Relaxed structures: C2/c ZnSiO3(110) on R-3m CsICl2(01-12)

3 cells of ZnSiO3(110) on 3 of CsICl2(01-12), with [001] along [01-1-1]; the film is strained by +3.0% and −3.0% in the plane and +0.0% along its normal. The learned potential PET-MAD placed the film on the substrate, for up to three pairs of terminations. DFT then relaxed up to 6 Å on each side of the interface, with the rest of the substrate held and the rest of the film rigid, and the same atoms of each slab alone.

The interface (30 Cl, 15 Cs, 15 I, 108 O, 36 Si and 36 Zn atoms), relaxed in r2SCAN+rVV10:
240
Lattice="5.4435 0 0 0 18.7087 0 0 0 53.76" pbc="T T F"
Cl 1.218 3.114 6.957
Cl 1.218 9.35 6.957
Cl 1.218 15.586 6.957
I 4.774 3.12 8.623
I 4.774 9.356 8.623
I 4.774 15.592 8.623
Cs 2.05 0.005 8.79
Cs 2.05 6.242 8.79
Cs 2.05 12.478 8.79
Cl 2.854 3.122 10.373
Cl 2.854 9.359 10.373
Cl 2.854 15.595 10.373
Cl 4.806 0.005 11.085
Cl 4.806 6.242 11.085
Cl 4.806 12.478 11.085
I 2.892 0 12.786
Cs 0.171 3.118 12.786
I 2.892 6.236 12.786
Cs 0.171 9.354 12.786
I 2.892 12.473 12.786
Cs 0.171 15.591 12.786
Cl 0.978 0 14.474
Cl 0.978 6.236 14.474
Cl 0.978 12.473 14.474
Cl 2.935 3.118 15.149
Cl 2.935 9.354 15.149
Cl 2.935 15.591 15.149
Cs 3.743 0 16.837
I 1.021 3.118 16.837
Cs 3.743 6.236 16.837
I 1.021 9.354 16.837
Cs 3.743 12.473 16.837
I 1.021 15.591 16.837
Cl 4.551 3.118 18.525
Cl 4.551 9.354 18.525
Cl 4.551 15.591 18.525
Cl 1.063 0 19.2
Cl 1.063 6.236 19.2
Cl 1.063 12.473 19.2
I 4.593 0 20.888
Cs 1.871 3.118 20.888
I 4.593 6.236 20.888
Cs 1.871 9.354 20.888
I 4.593 12.473 20.888
Cs 1.871 15.591 20.888
Cl 2.626 6.162 22.528
Cl 2.702 12.556 22.616
Cl 2.698 18.706 22.6
Cl 5.16 15.529 23.23
Cl 4.544 3.086 23.387
Cl 3.624 9.292 23.778
I 3.374 15.721 25.017
Cs 0.129 0.135 25.068
I 2.712 3.167 25.129
I 1.632 9.354 25.242
Cs 4.871 6.278 25.315
Cs 0.112 12.736 25.342
Cl 4.847 9.593 26.835
Cl 1.641 16.093 26.788
Cl 0.805 3.475 26.888
O 1.738 12.901 27.85
O 5.288 0.523 27.911
O 3.521 6.734 27.858
O 3.601 4.009 28.325
O 1.893 10.183 28.417
Zn 4.576 2.228 28.535
Zn 2.847 8.421 28.527
Zn 1.01 14.593 28.529
O 5.16 16.546 28.558
Si 3.628 5.525 28.903
Si 1.874 11.72 28.922
Si 5.407 18.091 29.031
O 2.847 1.611 29.226
Zn 1.925 3.309 29.205
O 1.123 7.738 29.205
Zn 0.189 9.437 29.173
O 4.741 13.952 29.179
Zn 3.796 15.648 29.432
O 4.971 5.676 29.835
O 1.436 18.128 29.784
O 2.222 5.47 29.851
O 0.463 11.709 29.864
O 3.196 11.905 29.875
O 0.314 2.654 30.084
O 4.014 8.854 30.086
O 2.127 15.058 30.09
O 4.17 18.268 30.128
Si 2.727 0.346 30.208
Si 0.92 6.467 30.161
Si 4.597 12.681 30.165
Si 5.424 3.021 31.623
Si 3.647 9.237 31.616
Si 1.807 15.473 31.632
O 3.931 3.704 31.659
O 0.812 6.856 31.725
O 2.142 9.901 31.654
O 4.47 13.127 31.716
O 0.323 16.16 31.667
O 2.525 0.727 31.764
O 3.069 16.457 31.993
O 1.213 4.014 32.06
O 4.859 10.255 32.056
Zn 4.651 6.318 32.631
Zn 2.858 12.562 32.616
Zn 0.975 0.119 32.654
O 5.385 1.831 32.729
Si 2.71 4.005 32.718
O 3.618 8.043 32.717
Si 0.918 10.232 32.706
O 1.804 14.286 32.731
Si 4.538 16.475 32.718
O 3.039 5.475 33.284
O 1.248 11.712 33.252
O 4.839 17.94 33.297
Zn 3.727 0.91 33.444
Zn 1.912 7.146 33.444
Zn 0.098 13.382 33.444
O 2.72 2.849 33.86
O 0.905 9.085 33.86
O 4.534 15.322 33.86
O 2.008 0.294 34.383
O 0.194 6.53 34.383
O 3.823 12.767 34.383
Zn 1 2.232 34.796
Zn 4.629 8.469 34.796
Zn 2.814 14.705 34.796
O 5.316 3.924 34.997
O 3.502 10.161 34.997
O 1.687 16.397 34.997
O 4.728 1.337 35.46
O 2.914 7.573 35.46
O 1.099 13.809 35.46
Zn 3.702 3.051 35.614
Si 0.174 5.403 35.555
Zn 1.887 9.287 35.614
Si 3.803 11.64 35.555
Zn 0.073 15.524 35.614
Si 1.989 17.876 35.555
O 1.648 5.428 36.27
O 5.277 11.664 36.27
O 3.462 17.9 36.27
O 2.113 2.451 36.541
O 0.298 8.687 36.541
O 3.927 14.924 36.541
Si 4.707 0.206 36.626
O 4.378 5.743 36.583
Si 2.893 6.443 36.626
O 2.563 11.979 36.583
Si 1.078 12.679 36.626
O 0.749 18.216 36.583
Si 1.816 2.966 38.043
Si 0.001 9.202 38.043
Si 3.631 15.438 38.043
O 4.409 0.719 38.128
O 0.332 3.667 38.087
O 2.594 6.955 38.128
O 3.961 9.904 38.087
O 0.78 13.192 38.128
O 2.147 16.14 38.087
O 3.062 3.979 38.4
O 1.248 10.215 38.4
O 4.877 16.452 38.4
Zn 2.819 0.122 39.056
Si 4.535 4.004 39.114
Zn 1.004 6.358 39.056
Si 2.72 10.241 39.114
Zn 4.633 12.594 39.056
Si 0.906 16.477 39.114
O 1.794 1.836 39.211
O 5.423 8.072 39.211
O 3.608 14.309 39.211
O 4.836 5.483 39.675
O 3.021 11.719 39.675
O 1.207 17.956 39.675
Zn 0.079 0.938 39.872
Zn 3.708 7.174 39.872
Zn 1.893 13.411 39.872
O 4.515 2.877 40.287
O 2.701 9.114 40.287
O 0.886 15.35 40.287
O 3.804 0.323 40.81
O 1.989 6.559 40.81
O 0.175 12.795 40.81
Zn 2.796 2.261 41.224
Zn 0.981 8.497 41.224
Zn 4.61 14.733 41.224
O 1.669 3.953 41.424
O 5.298 10.189 41.424
O 3.483 16.425 41.424
O 1.123 1.367 41.986
Si 2.003 5.421 41.966
O 4.752 7.604 41.986
Si 0.188 11.658 41.966
O 2.937 13.84 41.986
Si 3.817 17.894 41.966
Zn 0.07 3.084 42.053
Zn 3.7 9.32 42.053
Zn 1.885 15.557 42.053
O 3.495 5.419 42.627
O 1.681 11.656 42.627
O 5.31 17.892 42.627
O 3.907 2.581 42.924
O 2.093 8.817 42.924
O 0.278 15.053 42.924
O 0.802 5.752 43.044
O 4.431 11.989 43.044
O 2.616 18.225 43.044
Si 1.104 0.168 43.081
Si 4.733 6.404 43.081
Si 2.918 12.641 43.081
Si 3.795 2.899 44.51
Si 1.98 9.136 44.51
Si 0.166 15.372 44.51
O 0.737 0.466 44.626
O 4.366 6.702 44.626
O 2.552 12.939 44.626
O 2.485 3.887 44.834
O 0.67 10.124 44.834
O 4.299 16.36 44.834
O 5.178 3.69 44.872
O 3.363 9.927 44.872
O 1.549 16.163 44.872
Zn 2.632 6.048 45.208
Zn 0.818 12.284 45.208
Zn 4.447 18.52 45.208
O 3.597 1.547 45.343
O 1.783 7.783 45.343
O 5.412 14.019 45.343
Si 1.079 3.806 45.826
Si 4.708 10.042 45.826
Si 2.894 16.278 45.826
Zn 1.935 0.912 46.173
Zn 0.121 7.149 46.173
Zn 3.75 13.385 46.173
O 1.131 5.366 46.34
O 4.76 11.602 46.34
O 2.946 17.838 46.34
O 1.21 2.558 46.79
O 4.838 8.794 46.79
O 3.024 15.03 46.79

The strained slab of C2/c ZnSiO3(110) alone (108 O, 36 Si and 36 Zn atoms), relaxed in r2SCAN+rVV10:
180
Lattice="5.4435 0 0 0 18.7087 0 0 0 32" pbc="T T F"
O 5.309 0.644 6.54
O 3.494 6.88 6.54
O 1.68 13.116 6.54
O 3.585 4.064 6.989
O 1.771 10.3 6.989
O 5.4 16.536 6.989
Zn 4.583 2.288 7.161
Zn 2.769 8.524 7.161
Zn 0.954 14.76 7.161
Si 3.633 5.626 7.498
Si 1.819 11.862 7.497
Si 0.004 18.098 7.497
O 2.936 1.654 8.018
O 1.121 7.89 8.018
O 4.75 14.126 8.018
Zn 2.088 3.392 8.142
Zn 0.274 9.628 8.142
Zn 3.903 15.864 8.142
O 4.978 5.742 8.45
O 3.164 11.978 8.449
O 1.349 18.214 8.45
O 2.228 5.54 8.494
O 0.413 11.776 8.494
O 4.042 18.012 8.494
O 0.348 2.74 8.708
O 3.977 8.977 8.708
O 2.163 15.213 8.708
Si 2.73 0.287 8.827
Si 0.916 6.524 8.827
Si 4.545 12.76 8.827
Si 5.437 3.024 10.259
O 3.938 3.707 10.32
Si 3.623 9.26 10.259
O 2.124 9.943 10.32
Si 1.808 15.496 10.259
O 0.309 16.179 10.32
O 2.621 0.582 10.415
O 0.807 6.818 10.415
O 4.436 13.054 10.415
O 1.24 4 10.715
O 4.87 10.236 10.715
O 3.055 16.472 10.715
Zn 1.011 0.087 11.292
O 5.406 1.805 11.334
Zn 4.64 6.324 11.292
O 3.592 8.041 11.334
Zn 2.826 12.56 11.292
O 1.777 14.278 11.334
Si 2.725 4.002 11.397
Si 0.91 10.238 11.397
Si 4.539 16.475 11.397
O 3.052 5.465 11.975
O 1.238 11.701 11.975
O 4.867 17.937 11.975
Zn 3.731 0.896 12.109
Zn 1.917 7.133 12.109
Zn 0.102 13.369 12.109
O 2.724 2.836 12.525
O 0.91 9.072 12.525
O 4.539 15.308 12.525
O 2.013 0.281 13.048
O 0.198 6.517 13.048
O 3.827 12.754 13.048
Zn 1.004 2.219 13.462
Zn 4.633 8.455 13.462
Zn 2.819 14.692 13.462
O 5.321 3.911 13.662
O 3.506 10.148 13.662
O 1.692 16.384 13.662
O 4.732 1.324 14.125
O 2.918 7.56 14.125
O 1.103 13.796 14.125
Si 0.179 5.39 14.22
Si 3.808 11.627 14.22
Si 1.993 17.863 14.22
Zn 3.707 3.038 14.279
Zn 1.892 9.274 14.279
Zn 0.077 15.51 14.279
O 1.652 5.414 14.935
O 5.281 11.651 14.935
O 3.467 17.887 14.935
O 2.117 2.438 15.206
O 4.382 5.73 15.248
O 0.303 8.674 15.206
O 2.568 11.966 15.248
O 3.932 14.911 15.206
O 0.753 18.203 15.248
Si 4.712 0.193 15.291
Si 2.897 6.43 15.291
Si 1.083 12.666 15.291
Si 1.821 2.953 16.708
Si 0.006 9.189 16.708
Si 3.635 15.425 16.708
O 4.413 0.706 16.793
O 0.337 3.654 16.753
O 2.599 6.942 16.793
O 3.966 9.89 16.753
O 0.784 13.178 16.793
O 2.151 16.127 16.753
O 3.067 3.966 17.065
O 1.252 10.202 17.065
O 4.881 16.439 17.065
Zn 2.823 0.108 17.721
Zn 1.009 6.345 17.721
Zn 4.638 12.581 17.721
Si 4.539 3.991 17.78
Si 2.725 10.227 17.78
Si 0.91 16.464 17.78
O 1.798 1.823 17.876
O 5.427 8.059 17.876
O 3.613 14.295 17.876
O 4.84 5.47 18.34
O 3.026 11.706 18.34
O 1.211 17.942 18.34
Zn 0.083 0.925 18.537
Zn 3.712 7.161 18.537
Zn 1.898 13.397 18.537
O 4.52 2.864 18.952
O 2.705 9.101 18.952
O 0.891 15.337 18.952
O 3.808 0.309 19.475
O 1.994 6.546 19.475
O 0.179 12.782 19.475
Zn 2.8 2.248 19.889
Zn 0.985 8.484 19.889
Zn 4.614 14.72 19.889
O 1.673 3.94 20.09
O 5.302 10.176 20.09
O 3.487 16.412 20.09
Si 2.007 5.408 20.631
Si 0.193 11.644 20.631
Si 3.822 17.881 20.631
O 1.127 1.354 20.651
Zn 0.075 3.071 20.718
O 4.756 7.59 20.651
Zn 3.704 9.307 20.718
O 2.942 13.827 20.651
Zn 1.889 15.543 20.718
O 3.5 5.406 21.292
O 1.685 11.643 21.292
O 5.314 17.879 21.292
O 3.912 2.567 21.589
O 2.097 8.804 21.589
O 0.283 15.04 21.589
Si 1.108 0.155 21.746
O 0.806 5.739 21.709
Si 4.737 6.391 21.746
O 4.435 11.975 21.709
Si 2.923 12.627 21.746
O 2.621 18.212 21.709
Si 3.799 2.886 23.175
Si 1.985 9.122 23.175
Si 0.17 15.359 23.175
O 0.742 0.453 23.291
O 4.371 6.689 23.291
O 2.556 12.926 23.291
O 5.182 3.677 23.537
O 2.489 3.874 23.499
O 3.368 9.914 23.537
O 0.674 10.111 23.499
O 1.553 16.15 23.537
O 4.303 16.347 23.499
Zn 2.637 6.035 23.873
Zn 0.822 12.271 23.873
Zn 4.451 18.507 23.873
O 3.602 1.534 24.008
O 1.787 7.77 24.008
O 5.416 14.006 24.008
Si 1.084 3.792 24.491
Si 4.713 10.029 24.491
Si 2.898 16.265 24.491
Zn 1.94 0.899 24.838
Zn 0.125 7.135 24.838
Zn 3.754 13.372 24.838
O 1.136 5.352 25.006
O 4.765 11.589 25.006
O 2.95 17.825 25.006
O 1.214 2.545 25.455
O 4.843 8.781 25.455
O 3.029 15.017 25.455
